Relaxed surfaces of Mg2Pt3Ge (R-3m)

Miller indices refer to the conventional cell with roughly a = 5.4 Å, c = 11.7 Å. A slab's termination, or an adsorbate's site, needn't be the most stable one. Unless it was free, the lattice is the bulk crystal's, which may come from another functional.

A (0001) slab (4 Ge, 8 Mg and 12 Pt atoms), relaxed in RPBE with the first 6 atoms held:
24
Lattice="5.5354 0 0 0 9.5877 0 0 0 22.1834" pbc="T T F"
Mg 2.768 1.598 10.62
Mg 0 6.392 10.62
Ge 0 3.196 11.092
Ge 2.768 7.99 11.092
Mg 0 0 11.564
Mg 2.768 4.794 11.564
Ge 0 9.547 7.168
Mg 2.768 1.934 7.905
Mg 0 6.34 7.936
Pt 0 1.737 8.925
Pt 1.409 8.889 9.141
Pt 4.127 8.889 9.141
Pt 1.409 4.103 9.207
Pt 4.126 4.103 9.207
Pt 2.768 6.431 9.187
Pt 1.359 2.296 13.042
Pt 4.177 2.296 13.042
Pt 0 4.754 12.997
Pt 1.358 7.083 12.976
Pt 4.177 7.083 12.976
Pt 2.768 9.449 13.258
Mg 2.768 4.845 14.247
Mg 0 9.251 14.278
Ge 2.768 1.639 15.016

A (0001) slab with H added as an adsorbate (4 Ge, 1 H, 8 Mg and 12 Pt atoms), relaxed in RPBE with the first 15 atoms held:
25
Lattice="5.5354 0 0 0 9.5877 0 0 0 22.1834" pbc="T T F"
Ge 0 9.547 5.918
Mg 2.768 1.934 6.655
Mg 0 6.34 6.686
Pt 0 1.737 7.675
Pt 2.768 6.431 7.937
Pt 1.409 8.889 7.891
Pt 4.127 8.889 7.891
Pt 1.409 4.103 7.957
Pt 4.126 4.103 7.957
Mg 2.768 1.598 9.37
Mg 0 6.392 9.37
Ge 0 3.196 9.842
Ge 2.768 7.99 9.842
Mg 0 0 10.314
Mg 2.768 4.794 10.314
Pt 1.361 2.325 11.81
Pt 4.175 2.325 11.81
Pt 0 4.739 11.809
Pt 1.379 7.133 11.791
Pt 4.156 7.133 11.791
Pt 2.768 9.502 11.944
H 0 6.349 12.765
Mg 2.768 4.761 13.012
Mg 0 9.442 13.038
Ge 2.768 1.623 13.789

A (0001) slab with H added as an adsorbate (4 Ge, 1 H, 8 Mg and 12 Pt atoms), relaxed in RPBE with the first 15 atoms held:
25
Lattice="5.5354 0 0 0 9.5877 0 0 0 22.1834" pbc="T T F"
Ge 0 9.547 5.918
Mg 2.768 1.934 6.655
Mg 0 6.34 6.686
Pt 0 1.737 7.675
Pt 2.768 6.431 7.937
Pt 1.409 8.889 7.891
Pt 4.127 8.889 7.891
Pt 1.409 4.103 7.957
Pt 4.126 4.103 7.957
Mg 2.768 1.598 9.37
Mg 0 6.392 9.37
Ge 0 3.196 9.842
Ge 2.768 7.99 9.842
Mg 0 0 10.314
Mg 2.768 4.794 10.314
Pt 4.374 7.259 11.681
Pt 1.112 2.122 11.797
Pt 3.935 2.65 11.823
Pt 0.086 4.812 11.784
Pt 1.563 7.15 11.882
Pt 2.921 9.586 11.912
Mg 3.131 5.072 13.029
H 0.907 5.919 12.965
Mg 0.131 9.366 13.045
Ge 2.646 1.726 13.744

A (0001) slab with H added as an adsorbate (4 Ge, 1 H, 8 Mg and 12 Pt atoms), relaxed in RPBE with the first 15 atoms held:
25
Lattice="5.5354 0 0 0 9.5877 0 0 0 22.1834" pbc="T T F"
Ge 0 9.547 5.918
Mg 2.768 1.934 6.655
Mg 0 6.34 6.686
Pt 0 1.737 7.675
Pt 2.768 6.431 7.937
Pt 1.409 8.889 7.891
Pt 4.127 8.889 7.891
Pt 1.409 4.103 7.957
Pt 4.126 4.103 7.957
Mg 2.768 1.598 9.37
Mg 0 6.392 9.37
Ge 0 3.196 9.842
Ge 2.768 7.99 9.842
Mg 0 0 10.314
Mg 2.768 4.794 10.314
Pt 0 4.767 11.74
Pt 1.356 2.307 11.797
Pt 4.18 2.307 11.797
Pt 1.339 7.102 11.796
Pt 4.196 7.102 11.796
Pt 2.768 9.508 12.081
H 2.768 7.846 12.793
Mg 2.768 4.743 13.007
Mg 0 9.427 13.043
Ge 2.768 1.775 13.821

A (0001) slab with H added as an adsorbate (4 Ge, 1 H, 8 Mg and 12 Pt atoms), relaxed in RPBE with the first 15 atoms held:
25
Lattice="5.5354 0 0 0 9.5877 0 0 0 22.1834" pbc="T T F"
Ge 0 9.547 5.918
Mg 2.768 1.934 6.655
Mg 0 6.34 6.686
Pt 0 1.737 7.675
Pt 2.768 6.431 7.937
Pt 1.409 8.889 7.891
Pt 4.127 8.889 7.891
Pt 1.409 4.103 7.957
Pt 4.126 4.103 7.957
Mg 2.768 1.598 9.37
Mg 0 6.392 9.37
Ge 0 3.196 9.842
Ge 2.768 7.99 9.842
Mg 0 0 10.314
Mg 2.768 4.794 10.314
Pt 5.374 4.833 11.725
Pt 1.184 7.161 11.712
Pt 4.42 2.082 11.77
Pt 4.018 7.155 11.787
Pt 1.598 2.728 11.85
Pt 2.535 9.54 11.924
Mg 2.579 5.072 12.999
Mg 5.41 9.292 13.032
Ge 2.881 1.675 13.645
H 2.706 1.608 15.209

A (0001) slab (4 Ge, 8 Mg and 12 Pt atoms), relaxed in RPBE with the first 15 atoms held:
24
Lattice="5.5354 0 0 0 9.5877 0 0 0 22.1834" pbc="T T F"
Ge 0 9.547 5.918
Mg 2.768 1.934 6.655
Mg 0 6.34 6.686
Pt 0 1.737 7.675
Pt 2.768 6.431 7.937
Pt 1.409 8.889 7.891
Pt 4.127 8.889 7.891
Pt 1.409 4.103 7.957
Pt 4.126 4.103 7.957
Mg 2.768 1.598 9.37
Mg 0 6.392 9.37
Ge 0 3.196 9.842
Ge 2.768 7.99 9.842
Mg 0 0 10.314
Mg 2.768 4.794 10.314
Pt 0.115 4.803 11.726
Pt 4.339 7.173 11.712
Pt 1.125 2.108 11.799
Pt 3.95 2.615 11.819
Pt 1.512 7.112 11.774
Pt 2.936 9.539 11.926
Mg 2.99 5.029 12.998
Mg 0.142 9.274 13.032
Ge 2.667 1.673 13.732

A (0001) slab with CH3 added as an adsorbate (1 C, 4 Ge, 3 H, 8 Mg and 12 Pt atoms), relaxed in RPBE with the first 15 atoms held:
28
Lattice="5.5354 0 0 0 9.5877 0 0 0 22.1834" pbc="T T F"
Ge 0 9.547 5.918
Mg 2.768 1.934 6.655
Mg 0 6.34 6.686
Pt 0 1.737 7.675
Pt 2.768 6.431 7.937
Pt 1.409 8.889 7.891
Pt 4.127 8.889 7.891
Pt 1.409 4.103 7.957
Pt 4.126 4.103 7.957
Mg 2.768 1.598 9.37
Mg 0 6.392 9.37
Ge 0 3.196 9.842
Ge 2.768 7.99 9.842
Mg 0 0 10.314
Mg 2.768 4.794 10.314
Pt 5.38 4.836 11.723
Pt 1.173 7.18 11.707
Pt 4.421 2.082 11.767
Pt 4.01 7.151 11.787
Pt 1.596 2.731 11.881
Pt 2.537 9.552 11.934
Mg 2.534 5.11 12.994
Mg 5.405 9.285 13.018
Ge 2.898 1.682 13.656
C 2.754 1.68 15.672
H 2.84 0.649 16.04
H 1.783 2.1 15.965
H 3.565 2.29 16.092
